Relaxed structures from a DFT study of interstitial F at the metastable form of the Σ5 (310)[001] symmetric tilt grain boundary in θ-CuAl2

They can include metastable forms and reference structures, such as a clean host or a free molecule. Learned potentials proposed many of the starting structures, and made any amorphous part.

A periodic cell (Al112Cu56F), relaxed in r2SCAN with the first 24 atoms held:
169
Lattice="9.5995 0 0 -2.3999 9.4891 0 0 0 26.8257" pbc="T T T"
Al 3.6 2.923 0.104
Al 8.4 2.923 0.104
Al -1.199 8.609 0.603
Al 3.6 8.609 0.603
Al 1.2 2.203 1.254
Al 6 2.203 1.254
Cu 0.021 4.552 1.333
Cu 2.38 4.552 1.333
Cu 4.82 4.552 1.333
Cu 7.179 4.552 1.333
Al 3.6 0.436 1.421
Al 8.4 0.436 1.421
Al 1.2 6.786 1.358
Al 6 6.786 1.358
Al 1.2 6.831 25.486
Al 6 6.831 25.486
Al 1.2 3.562 25.773
Al 6 3.562 25.773
Cu 0.025 1.041 26.032
Cu 2.376 1.041 26.032
Cu 4.824 1.041 26.032
Cu 7.175 1.041 26.032
Al -1.199 5.928 26.422
Al 3.6 5.928 26.422
Al 3.593 2.858 2.866
Al 8.394 2.857 2.869
Al -1.202 6.095 2.883
Al 3.6 6.097 2.878
Cu 0 8.311 2.967
Cu 2.401 8.31 2.967
Cu 4.8 8.312 2.968
Cu 7.2 8.31 2.968
Al 1.194 0.965 3.515
Al 5.997 0.966 3.516
Al 1.194 4.257 3.545
Al 5.994 4.26 3.546
Al 1.195 6.715 4.613
Al 5.996 6.715 4.62
Al 3.595 0.321 4.699
Al 8.396 0.318 4.705
Cu -0.012 2.584 5.049
Cu 2.392 2.582 5.043
Cu 4.79 2.584 5.041
Cu 7.193 2.582 5.05
Al -1.209 4.83 5.279
Al 3.595 4.829 5.277
Al -1.202 8.016 5.269
Al 3.597 8.023 5.266
Al 1.185 0.92 6.537
Al 5.985 0.92 6.537
Al 1.189 4.16 6.648
Al 5.99 4.163 6.644
Cu -0.009 6.385 6.874
Cu 2.39 6.399 6.86
Cu 4.79 6.399 6.875
Cu 7.187 6.39 6.877
Al 1.188 8.628 7.108
Al 5.989 8.627 7.117
Al 3.588 2.335 7.252
Al 8.388 2.329 7.267
Al 3.589 4.756 8.429
Al -1.216 7.97 8.442
Al 8.375 4.746 8.454
Al 3.587 7.968 8.456
Cu 2.392 0.691 8.747
Cu -0.02 0.677 8.769
Cu 4.783 0.7 8.754
Cu 7.189 0.686 8.763
Al 1.191 2.912 9.039
Al 5.979 2.933 9.032
Al 1.186 6.073 9.103
Al 5.976 6.108 9.125
Al 1.212 8.522 10.242
Al 5.987 8.533 10.345
Al 8.38 2.181 10.441
Al 3.568 2.161 10.498
Cu -0.032 4.43 10.707
Cu 2.38 4.463 10.658
Cu 4.771 4.457 10.687
Cu 7.186 4.455 10.718
Al -1.274 6.706 10.779
Al 3.587 6.745 10.824
Al 1.21 0.342 10.935
Al 5.98 0.361 10.94
Al 1.199 2.698 12.08
Al 6.002 2.719 12.06
Al 1.176 5.768 12.413
Al 5.953 5.848 12.389
Cu 0.022 8.135 12.355
Cu 2.367 8.315 12.515
Cu 4.824 8.423 12.597
Cu 7.178 8.468 12.621
Al 3.567 3.8 12.863
Al 3.999 1.06 13.044
Al 8.402 3.581 12.996
Al -1.266 6.569 13.532
Al 3.581 6.594 13.564
F 2.509 0.734 14.047
Al 8.381 0.883 14.01
Al 1.153 7.282 14.639
Cu 2.323 4.946 14.746
Cu 7.108 4.908 14.729
Al 5.959 7.309 14.663
Al 5.873 2.652 14.767
Cu 4.766 4.94 14.773
Cu -0.056 4.974 14.784
Al -1.182 9.08 14.821
Al 3.467 9.143 14.75
Al 1.082 2.792 14.875
Al 3.543 3.403 16.332
Al 8.31 3.394 16.324
Al -1.26 6.648 16.298
Al 3.563 6.664 16.291
Cu -0.034 1.165 16.37
Cu 7.147 1.164 16.383
Cu 4.744 1.194 16.484
Cu 2.324 1.25 16.649
Al 1.136 8.543 16.935
Al 5.96 8.519 16.946
Al 5.949 5.221 16.981
Al 1.148 5.256 16.972
Al 1.135 2.839 18.119
Al 5.966 2.778 18.087
Al -1.27 9.161 18.184
Al 3.556 9.179 18.154
Cu -0.043 6.917 18.478
Cu 2.361 6.918 18.463
Cu 4.758 6.915 18.476
Cu 7.161 6.894 18.48
Al 8.363 1.484 18.697
Al 3.569 4.666 18.726
Al 8.368 4.652 18.717
Al 3.577 1.49 18.791
Al 1.181 8.557 19.982
Al 5.98 8.574 19.966
Al 1.162 5.338 20.078
Al 5.967 5.333 20.087
Cu -0.029 3.099 20.346
Cu 7.174 3.103 20.336
Cu 2.375 3.127 20.364
Cu 4.777 3.115 20.351
Al 1.179 0.878 20.582
Al 5.984 0.87 20.566
Al -1.224 7.146 20.698
Al 3.575 7.155 20.692
Al 3.584 1.509 21.897
Al 8.379 1.515 21.907
Al 8.392 4.739 21.917
Al 3.592 4.752 21.927
Cu -0.017 8.789 22.196
Cu 2.398 8.795 22.196
Cu 4.785 8.794 22.188
Cu 7.194 8.794 22.195
Al 1.195 6.548 22.472
Al 5.995 6.548 22.475
Al 1.188 3.392 22.594
Al 5.988 3.393 22.587
Al 1.196 0.954 23.765
Al 5.996 0.955 23.765
Al -1.204 7.303 23.883
Al 3.597 7.303 23.881
Al 3.604 2.715 24.249
Cu -0.008 5.037 24.178
Cu 2.407 5.033 24.182
Cu 4.792 5.037 24.18
Cu 7.207 5.032 24.176
Al 8.401 2.718 24.251
Al 1.197 9.152 24.351
Al 5.993 9.153 24.35

A periodic cell (Al112Cu56F), relaxed in r2SCAN with the first 24 atoms held:
169
Lattice="9.5995 0 0 -2.3999 9.4891 0 0 0 26.8257" pbc="T T T"
Al 3.6 2.923 0.104
Al 8.4 2.923 0.104
Al -1.199 8.609 0.603
Al 3.6 8.609 0.603
Al 1.2 2.203 1.254
Al 6 2.203 1.254
Cu 0.021 4.552 1.333
Cu 2.38 4.552 1.333
Cu 4.82 4.552 1.333
Cu 7.179 4.552 1.333
Al 3.6 0.436 1.421
Al 8.4 0.436 1.421
Al 1.2 6.786 1.358
Al 6 6.786 1.358
Al 1.2 6.831 25.486
Al 6 6.831 25.486
Al 1.2 3.562 25.773
Al 6 3.562 25.773
Cu 0.025 1.041 26.032
Cu 2.376 1.041 26.032
Cu 4.824 1.041 26.032
Cu 7.175 1.041 26.032
Al -1.199 5.928 26.422
Al 3.6 5.928 26.422
Al 3.578 2.864 2.869
Al 8.383 2.865 2.869
Al -1.204 6.108 2.877
Al 3.593 6.111 2.871
Cu -0.013 8.332 2.967
Cu 2.386 8.321 2.972
Cu 4.786 8.333 2.957
Cu 7.188 8.324 2.974
Al 1.174 0.988 3.525
Al 5.967 0.986 3.524
Al 1.182 4.281 3.546
Al 5.982 4.284 3.544
Al 1.163 6.74 4.617
Al 5.972 6.749 4.606
Al 3.571 0.346 4.714
Al 8.373 0.349 4.701
Cu 4.759 2.623 5.041
Cu 7.166 2.613 5.042
Cu -0.038 2.618 5.051
Cu 2.361 2.611 5.051
Al 3.551 4.865 5.275
Al 8.359 4.87 5.279
Al -1.227 8.071 5.272
Al 3.568 8.066 5.253
Al 5.933 0.971 6.534
Al 1.147 0.97 6.569
Al 1.146 4.208 6.648
Al 5.955 4.203 6.638
Cu 4.75 6.451 6.837
Cu -0.054 6.449 6.88
Cu 7.15 6.449 6.858
Cu 2.338 6.459 6.863
Al 1.124 8.694 7.142
Al 5.96 8.675 7.122
Al 3.541 2.386 7.251
Al 8.35 2.392 7.259
Al 3.508 4.827 8.39
Al 8.33 4.813 8.446
Al 3.536 8.017 8.403
Al -1.26 8.036 8.457
Cu 7.155 0.739 8.705
Cu -0.072 0.755 8.807
Cu 2.327 0.769 8.831
Cu 4.715 0.766 8.778
Al 5.931 2.988 9.035
Al 1.074 2.996 9.062
Al 1.12 6.18 9.124
Al 5.947 6.179 9.071
Al 3.539 2.347 10.342
Al 6.045 8.541 10.329
Al 1.078 8.577 10.365
Al 8.255 2.225 10.48
Cu 4.715 4.612 10.566
Al 5.981 0.085 10.709
Cu -0.128 4.541 10.72
Cu 2.309 4.519 10.67
Cu 7.098 4.492 10.66
Al -1.284 6.812 10.819
Al 3.556 6.81 10.826
Al 1.113 0.495 11.058
F 3.906 2.151 12.209
Al 1.005 2.904 12.199
Al 1.181 5.998 12.286
Al 5.932 5.748 12.416
Cu 4.832 8.449 12.624
Cu 7.177 8.372 12.629
Cu 2.38 8.506 12.634
Al 3.638 3.913 12.72
Cu 0.008 8.44 12.654
Al 6.522 1.435 12.763
Al 8.102 3.616 12.878
Al -1.212 6.495 13.497
Al 3.569 6.63 13.597
Al 8.55 0.698 14.241
Al 3.624 0.449 14.368
Cu -0.016 4.795 14.665
Cu 2.353 4.83 14.661
Cu 4.782 4.852 14.687
Al 1.148 7.13 14.713
Al 6.006 7.199 14.68
Cu 7.154 4.886 14.76
Al 1.192 2.607 14.854
Al -1.202 8.897 14.947
Al 5.995 2.698 14.961
Al 3.684 8.981 14.98
Al 8.405 3.347 16.345
Al 3.58 3.353 16.32
Al -1.219 6.501 16.3
Al 3.59 6.492 16.301
Cu 0.016 1.117 16.478
Cu 2.409 1.124 16.457
Cu 4.817 1.119 16.507
Cu 7.218 1.131 16.518
Al 1.183 5.131 16.934
Al 1.211 8.448 16.95
Al 6.006 8.454 16.95
Al 5.978 5.164 16.967
Al 1.211 2.723 18.092
Al 6.01 2.738 18.105
Al -1.191 9.085 18.166
Al 3.606 9.092 18.199
Cu 0.001 6.832 18.466
Cu 2.401 6.826 18.463
Cu 4.801 6.84 18.476
Cu 7.202 6.836 18.489
Al 3.604 4.591 18.721
Al 8.405 4.598 18.736
Al 3.608 1.411 18.757
Al 8.412 1.42 18.768
Al 1.213 8.492 19.98
Al 6.011 8.497 19.986
Al 1.206 5.275 20.089
Al 6 5.277 20.095
Cu 2.41 3.05 20.339
Cu 4.809 3.049 20.341
Cu 0.01 3.052 20.342
Cu 7.209 3.057 20.357
Al 1.212 0.816 20.565
Al 6.015 0.82 20.583
Al -1.194 7.105 20.7
Al 3.605 7.107 20.695
Al 3.612 1.469 21.911
Al 8.416 1.47 21.911
Al -1.19 4.705 21.92
Al 3.611 4.7 21.913
Cu 0.004 8.755 22.195
Cu 2.417 8.753 22.201
Cu 4.805 8.753 22.2
Cu 7.218 8.756 22.203
Al 1.209 6.512 22.463
Al 6.005 6.514 22.471
Al 1.206 3.363 22.587
Al 6.005 3.368 22.592
Al 1.206 0.933 23.765
Al 6.005 0.931 23.764
Al -1.189 7.275 23.883
Al 3.607 7.28 23.891
Al 3.604 2.7 24.248
Al 8.404 2.701 24.25
Cu 0 5.017 24.175
Cu 2.413 5.017 24.175
Cu 4.797 5.018 24.177
Cu 7.214 5.018 24.181
Al 1.206 9.146 24.352
Al 6.005 9.149 24.353

A slab (Al112Cu56F), relaxed in r2SCAN with the first 24 atoms held:
169
Lattice="9.5995 0 0 -2.3999 9.4891 0 0 0 39.15" pbc="T T F"
Al 1.202 6.825 18.48
Al 6.001 6.825 18.48
Al 1.202 3.579 18.765
Al 6.001 3.579 18.765
Cu 0.028 1.049 19.015
Cu 2.376 1.049 19.015
Cu 4.827 1.049 19.015
Cu 7.175 1.049 19.015
Al -1.198 5.928 19.406
Al 3.602 5.928 19.406
Al 3.602 2.924 19.927
Al 8.401 2.924 19.927
Al -1.198 8.62 20.423
Al 3.602 8.62 20.423
Al 1.202 2.212 21.069
Al 6.001 2.212 21.069
Al 3.602 0.432 21.234
Al 8.401 0.432 21.234
Cu 0.023 4.559 21.152
Cu 2.381 4.559 21.152
Cu 4.822 4.559 21.152
Cu 7.181 4.559 21.152
Al 1.202 6.794 21.172
Al 6.001 6.794 21.172
Al -1.208 6.919 6.506
Al 3.579 6.853 6.512
F 1.184 1.27 6.668
Al 1.191 7.199 7.513
Al 5.98 7.236 7.491
Cu 2.37 4.944 7.633
Cu -0.005 4.98 7.637
Cu 4.784 5 7.662
Cu 7.198 5.037 7.664
Al -1.212 9.253 7.814
Al 1.185 2.712 7.854
Al 3.593 8.963 8.113
Al 5.994 2.929 8.163
Al 3.522 3.38 9.178
Al 8.455 3.398 9.176
Al -1.196 6.624 9.245
Al 3.571 6.496 9.28
Cu 4.787 1.2 9.477
Cu 7.193 1.209 9.481
Cu 0.006 1.211 9.555
Cu 2.373 1.202 9.554
Al 1.173 8.517 9.823
Al 6.006 8.525 9.824
Al 1.178 5.268 9.896
Al 6 5.276 9.904
Al 5.987 2.838 11.059
Al 1.191 2.853 11.084
Al 3.587 9.151 11.137
Al -1.213 9.169 11.182
Cu -0.012 6.927 11.43
Cu 2.389 6.914 11.443
Cu 4.789 6.91 11.432
Cu 7.193 6.92 11.421
Al 3.582 4.637 11.625
Al 8.403 4.65 11.615
Al 3.591 1.507 11.732
Al 8.392 1.501 11.736
Al 1.193 8.57 12.94
Al 5.991 8.563 12.939
Al 1.184 5.342 13.023
Al 5.989 5.35 13.029
Cu -0.009 3.122 13.329
Cu 2.388 3.123 13.331
Cu 4.791 3.119 13.303
Cu 7.189 3.122 13.295
Al 5.991 0.873 13.544
Al 1.194 0.882 13.58
Al 3.598 7.139 13.657
Al -1.206 7.151 13.653
Al 3.594 1.518 14.887
Al 8.381 1.521 14.885
Al 3.595 4.738 14.9
Al 8.393 4.744 14.895
Cu -0.009 8.785 15.176
Cu 2.402 8.787 15.164
Cu 4.789 8.789 15.165
Cu 7.201 8.787 15.173
Al 1.2 6.545 15.444
Al 6.001 6.546 15.444
Al 1.198 3.384 15.571
Al 5.999 3.382 15.554
Al 1.201 0.954 16.747
Al 6 0.957 16.742
Al -1.206 7.305 16.879
Al 3.6 7.304 16.87
Cu -0.005 5.034 17.149
Cu 4.795 5.031 17.144
Cu 7.207 5.031 17.145
Al 3.605 2.717 17.244
Al 8.407 2.717 17.242
Cu 2.407 5.035 17.151
Al 1.202 9.153 17.332
Al 5.998 9.152 17.331
Al 3.602 2.856 22.685
Al 8.402 2.856 22.685
Al -1.195 6.097 22.709
Al 3.604 6.096 22.709
Cu 0.002 8.315 22.799
Cu 2.402 8.313 22.798
Cu 4.802 8.314 22.801
Cu 7.202 8.314 22.799
Al 1.2 0.98 23.332
Al 6 0.98 23.331
Al 1.198 4.268 23.367
Al 5.998 4.268 23.366
Al 3.601 0.33 24.541
Al 8.401 0.33 24.541
Al 1.202 6.722 24.465
Al 6.002 6.722 24.465
Cu 0 2.595 24.871
Cu 2.401 2.596 24.871
Cu 4.8 2.594 24.87
Cu 7.201 2.596 24.87
Al -1.202 4.851 25.117
Al 3.597 4.85 25.118
Al -1.2 8.04 25.105
Al 3.6 8.041 25.105
Al 1.205 0.941 26.384
Al 6.005 0.94 26.384
Al 1.199 4.173 26.489
Al 5.999 4.173 26.488
Cu -0.001 6.424 26.723
Cu 2.401 6.425 26.727
Cu 4.799 6.423 26.723
Cu 7.2 6.425 26.727
Al 1.199 8.657 26.969
Al 5.998 8.656 26.969
Al 3.603 2.338 27.085
Al 8.403 2.338 27.084
Al -1.198 4.765 28.263
Al 3.601 4.765 28.263
Al -1.194 7.962 28.378
Al 3.605 7.961 28.378
Cu 0.007 0.706 28.608
Cu 2.401 0.706 28.608
Cu 4.807 0.705 28.608
Cu 7.2 0.706 28.608
Al 1.2 2.944 28.88
Al 6 2.944 28.88
Al 1.198 6.119 28.97
Al 5.998 6.119 28.97
Al 1.206 8.571 30.131
Al 6.005 8.57 30.131
Al 3.601 2.264 30.178
Al 8.401 2.264 30.178
Cu -0.004 4.49 30.514
Cu 2.406 4.491 30.514
Cu 4.796 4.491 30.513
Cu 7.206 4.491 30.514
Al -1.199 6.723 30.8
Al 3.599 6.723 30.8
Al 1.203 0.365 30.867
Al 6.003 0.365 30.867
Al 1.205 2.789 32.009
Al 6.005 2.79 32.009
Al 1.201 6.123 31.966
Al 6.001 6.124 31.964
Cu 0.013 8.258 32.358
Cu 2.392 8.257 32.358
Cu 4.812 8.258 32.357
Cu 7.191 8.257 32.358
Al 3.606 0.939 32.565
Al 8.405 0.939 32.566
Al 3.604 3.659 32.63
Al 8.404 3.658 32.63

A slab (Al112Cu56F), relaxed in r2SCAN with the first 24 atoms held:
169
Lattice="9.5995 0 0 -2.3999 9.4891 0 0 0 39.15" pbc="T T F"
Al 1.202 6.825 18.48
Al 6.001 6.825 18.48
Al 1.202 3.579 18.765
Al 6.001 3.579 18.765
Cu 0.028 1.049 19.015
Cu 2.376 1.049 19.015
Cu 4.827 1.049 19.015
Cu 7.175 1.049 19.015
Al -1.198 5.928 19.406
Al 3.602 5.928 19.406
Al 3.602 2.924 19.927
Al 8.401 2.924 19.927
Al -1.198 8.62 20.423
Al 3.602 8.62 20.423
Al 1.202 2.212 21.069
Al 6.001 2.212 21.069
Al 3.602 0.432 21.234
Al 8.401 0.432 21.234
Cu 0.023 4.559 21.152
Cu 2.381 4.559 21.152
Cu 4.822 4.559 21.152
Cu 7.181 4.559 21.152
Al 1.202 6.794 21.172
Al 6.001 6.794 21.172
Al -1.213 6.898 6.514
Al 3.587 6.898 6.514
Al 1.187 7.233 7.512
Al 5.986 7.233 7.512
Cu -0.012 5.017 7.655
Cu 2.388 5.017 7.652
Cu 4.787 5.017 7.655
Cu 7.188 5.017 7.652
Al 1.188 2.914 8.124
Al 5.987 2.914 8.123
Al -1.201 8.999 8.103
Al 3.599 8.999 8.102
Al 3.587 3.434 9.231
Al 8.387 3.434 9.232
Al -1.211 6.539 9.287
Al 3.588 6.539 9.287
Cu -0.006 1.216 9.486
Cu 2.388 1.218 9.486
Cu 4.793 1.216 9.485
Cu 7.188 1.219 9.486
Al 1.191 8.523 9.842
Al 5.991 8.524 9.843
Al 1.191 5.284 9.907
Al 5.991 5.284 9.907
Al 1.189 2.848 11.064
Al 5.989 2.847 11.064
Al -1.211 9.164 11.144
Al 3.588 9.164 11.144
Cu -0.009 6.919 11.447
Cu 2.391 6.918 11.448
Cu 4.791 6.919 11.447
Cu 7.191 6.918 11.448
Al 3.594 4.651 11.649
Al 8.393 4.651 11.649
Al 3.592 1.51 11.716
Al 8.392 1.51 11.716
Al 1.193 8.574 12.939
Al 5.993 8.574 12.939
Al 1.189 5.342 13.037
Al 5.989 5.341 13.037
Cu -0.007 3.112 13.313
Cu 2.388 3.114 13.31
Cu 4.793 3.112 13.312
Cu 7.188 3.114 13.31
Al 1.193 0.872 13.554
Al 5.993 0.872 13.553
Al -1.204 7.141 13.666
Al 3.596 7.141 13.666
Al 3.589 1.519 14.885
Al 8.388 1.518 14.886
Al 3.594 4.733 14.897
Al 8.394 4.733 14.898
Cu -0.01 8.789 15.168
Cu 2.402 8.789 15.167
Cu 4.79 8.789 15.167
Cu 7.202 8.789 15.167
Al 1.199 6.547 15.449
Al 6 6.547 15.449
Al 1.198 3.38 15.56
Al 5.998 3.38 15.56
Al 1.2 0.955 16.745
Al 6 0.955 16.745
Al -1.203 7.304 16.875
Al 3.597 7.305 16.873
Cu -0.005 5.031 17.146
Cu 2.407 5.032 17.148
Cu 4.795 5.032 17.146
Cu 7.207 5.031 17.149
Al 3.605 2.717 17.242
Al 8.406 2.716 17.243
Al 1.2 9.153 17.33
Al 6 9.154 17.33
Al 3.604 2.857 22.684
Al 8.403 2.855 22.686
Al -1.194 6.098 22.71
Al 3.606 6.098 22.707
Cu 0.004 8.315 22.799
Cu 2.405 8.316 22.796
Cu 4.803 8.316 22.807
Cu 7.203 8.314 22.801
Al 1.201 0.981 23.333
Al 6.004 0.984 23.334
Al 1.201 4.269 23.365
Al 6 4.272 23.367
Al 3.604 0.333 24.534
Al 8.405 0.333 24.543
Al 1.205 6.725 24.462
Al 6.003 6.722 24.471
Cu 0.003 2.599 24.876
Cu 2.404 2.599 24.867
Cu 4.803 2.6 24.869
Cu 7.205 2.602 24.871
Al -1.2 4.856 25.119
Al 3.603 4.854 25.117
Al -1.197 8.034 25.106
Al 3.599 8.047 25.107
Al 1.21 0.94 26.377
Al 6.011 0.951 26.384
Al 1.204 4.179 26.485
Al 6.001 4.176 26.495
Cu 0.002 6.417 26.731
Cu 2.401 6.428 26.711
Cu 4.802 6.43 26.728
Cu 7.207 6.424 26.738
Al 1.204 8.656 26.962
Al 6.011 8.66 26.971
Al 3.607 2.349 27.081
Al 8.408 2.354 27.094
Al -1.192 4.772 28.304
Al 3.598 4.776 28.26
Al -1.179 7.943 28.412
Al 3.602 7.981 28.351
Cu 0.018 0.703 28.602
Cu 2.411 0.7 28.579
Cu 4.818 0.727 28.594
Cu 7.205 0.72 28.617
Al 1.196 2.95 28.869
Al 5.999 2.966 28.9
Al 1.192 6.133 28.981
Al 6.004 6.111 28.974
Al 1.257 8.589 30.115
Al 6.011 8.573 30.118
Al 3.606 2.277 30.164
Al 8.399 2.267 30.175
Cu 2.389 4.505 30.475
Cu 4.769 4.523 30.541
Cu 7.204 4.483 30.543
Cu 0.015 4.501 30.608
Al 1.254 0.261 30.826
Al 3.574 6.769 30.751
Al 6.002 0.499 30.898
Al -1.107 6.688 30.878
Al 1.2 2.663 31.878
Al 6.001 6.17 31.915
Al 5.854 2.915 32.145
Al 1.385 6.036 32.248
Cu 2.424 8.342 32.324
Cu 4.832 8.302 32.318
Cu 0.089 8.218 32.387
Cu 7.237 8.228 32.363
Al 8.513 0.91 32.552
Al 3.554 1.031 32.572
Al 8.379 3.573 32.634
Al 3.427 3.854 32.683
F 2.449 5.149 33.565

A slab (Al112Cu56F), relaxed in r2SCAN with the first 24 atoms held:
169
Lattice="9.5995 0 0 -2.3999 9.4891 0 0 0 39.15" pbc="T T F"
Al 1.202 6.825 18.48
Al 6.001 6.825 18.48
Al 1.202 3.579 18.765
Al 6.001 3.579 18.765
Cu 0.028 1.049 19.015
Cu 2.376 1.049 19.015
Cu 4.827 1.049 19.015
Cu 7.175 1.049 19.015
Al -1.198 5.928 19.406
Al 3.602 5.928 19.406
Al 3.602 2.924 19.927
Al 8.401 2.924 19.927
Al -1.198 8.62 20.423
Al 3.602 8.62 20.423
Al 1.202 2.212 21.069
Al 6.001 2.212 21.069
Al 3.602 0.432 21.234
Al 8.401 0.432 21.234
Cu 0.023 4.559 21.152
Cu 2.381 4.559 21.152
Cu 4.822 4.559 21.152
Cu 7.181 4.559 21.152
Al 1.202 6.794 21.172
Al 6.001 6.794 21.172
F 3.596 6.857 4.559
Al 3.591 6.775 6.215
Al -1.209 6.933 6.528
Al 1.266 7.237 7.492
Al 5.915 7.239 7.495
Cu 2.403 5.03 7.646
Cu 4.781 5.033 7.648
Cu 7.187 5.044 7.643
Cu -0.004 5.043 7.652
Al 3.596 8.927 7.996
Al 1.194 2.928 8.127
Al 5.987 2.926 8.105
Al -1.198 9.016 8.101
Al 3.597 3.437 9.223
Al 8.384 3.434 9.211
Al -1.206 6.559 9.287
Al 3.593 6.55 9.291
Cu 4.804 1.197 9.445
Cu 7.184 1.201 9.443
Cu -0.007 1.217 9.481
Cu 2.396 1.217 9.483
Al 1.212 8.507 9.831
Al 5.977 8.511 9.833
Al 1.204 5.293 9.902
Al 5.987 5.291 9.899
Al 5.993 2.838 11.043
Al 1.192 2.848 11.057
Al -1.208 9.162 11.137
Al 3.592 9.159 11.121
Cu 0 6.921 11.444
Cu 7.191 6.918 11.444
Cu 2.397 6.918 11.475
Cu 4.793 6.917 11.473
Al 3.598 4.657 11.645
Al 8.396 4.653 11.635
Al 3.603 1.51 11.698
Al 8.388 1.502 11.699
Al 1.194 8.584 12.938
Al 5.996 8.579 12.94
Al 1.187 5.342 13.044
Al 5.997 5.341 13.043
Cu -0.005 3.111 13.304
Cu 2.39 3.115 13.303
Cu 4.796 3.112 13.302
Cu 7.19 3.111 13.295
Al 5.995 0.866 13.537
Al 1.195 0.871 13.55
Al -1.201 7.144 13.663
Al 3.599 7.139 13.685
Al 3.591 1.52 14.877
Al 8.39 1.519 14.876
Al 3.596 4.725 14.902
Al 8.394 4.733 14.891
Cu -0.008 8.79 15.169
Cu 2.403 8.795 15.169
Cu 4.791 8.794 15.171
Cu 7.203 8.789 15.168
Al 1.201 6.549 15.452
Al 6 6.547 15.452
Al 1.198 3.381 15.555
Al 6 3.38 15.553
Al 1.201 0.956 16.744
Al 6.001 0.959 16.745
Al -1.202 7.309 16.878
Al 3.597 7.305 16.872
Cu -0.005 5.031 17.143
Cu 4.795 5.03 17.149
Cu 7.207 5.032 17.146
Al 3.607 2.716 17.24
Al 8.404 2.715 17.239
Cu 2.407 5.031 17.151
Al 1.201 9.153 17.332
Al 6 9.153 17.332
Al 3.603 2.856 22.684
Al 8.402 2.856 22.684
Al -1.195 6.097 22.709
Al 3.604 6.097 22.709
Cu 0.002 8.315 22.8
Cu 2.402 8.314 22.799
Cu 4.802 8.315 22.8
Cu 7.202 8.314 22.799
Al 1.2 0.98 23.332
Al 6 0.981 23.332
Al 1.199 4.269 23.366
Al 5.998 4.269 23.366
Al 3.601 0.331 24.541
Al 8.401 0.331 24.541
Al 1.203 6.723 24.464
Al 6.002 6.723 24.465
Cu 0 2.595 24.869
Cu 2.402 2.597 24.87
Cu 4.8 2.595 24.87
Cu 7.201 2.597 24.87
Al -1.202 4.852 25.117
Al 3.598 4.852 25.118
Al -1.2 8.041 25.105
Al 3.6 8.041 25.105
Al 1.206 0.942 26.383
Al 6.005 0.942 26.383
Al 1.199 4.175 26.487
Al 5.999 4.175 26.487
Cu -0.001 6.425 26.722
Cu 2.401 6.427 26.726
Cu 4.799 6.425 26.723
Cu 7.201 6.427 26.726
Al 1.199 8.658 26.969
Al 5.999 8.658 26.97
Al 3.604 2.34 27.084
Al 8.404 2.34 27.084
Al -1.198 4.767 28.262
Al 3.602 4.767 28.262
Al -1.194 7.963 28.378
Al 3.605 7.963 28.378
Cu 0.008 0.708 28.607
Cu 2.401 0.708 28.607
Cu 4.807 0.708 28.607
Cu 7.201 0.708 28.607
Al 1.201 2.946 28.879
Al 6.001 2.946 28.879
Al 1.199 6.121 28.969
Al 5.999 6.121 28.969
Al 1.206 8.573 30.13
Al 6.006 8.573 30.131
Al 3.602 2.266 30.177
Al 8.401 2.266 30.178
Cu -0.004 4.493 30.513
Cu 2.406 4.493 30.513
Cu 4.796 4.493 30.513
Cu 7.206 4.493 30.513
Al -1.199 6.725 30.799
Al 3.601 6.725 30.8
Al 1.204 0.367 30.867
Al 6.004 0.367 30.867
Al 1.205 2.792 32.008
Al 6.005 2.792 32.008
Al 1.202 6.125 31.964
Al 6.002 6.125 31.965
Cu 0.013 8.26 32.357
Cu 2.392 8.259 32.357
Cu 4.813 8.26 32.357
Cu 7.192 8.259 32.357
Al 3.607 0.94 32.565
Al 8.406 0.941 32.565
Al 3.605 3.66 32.629
Al 8.404 3.66 32.629
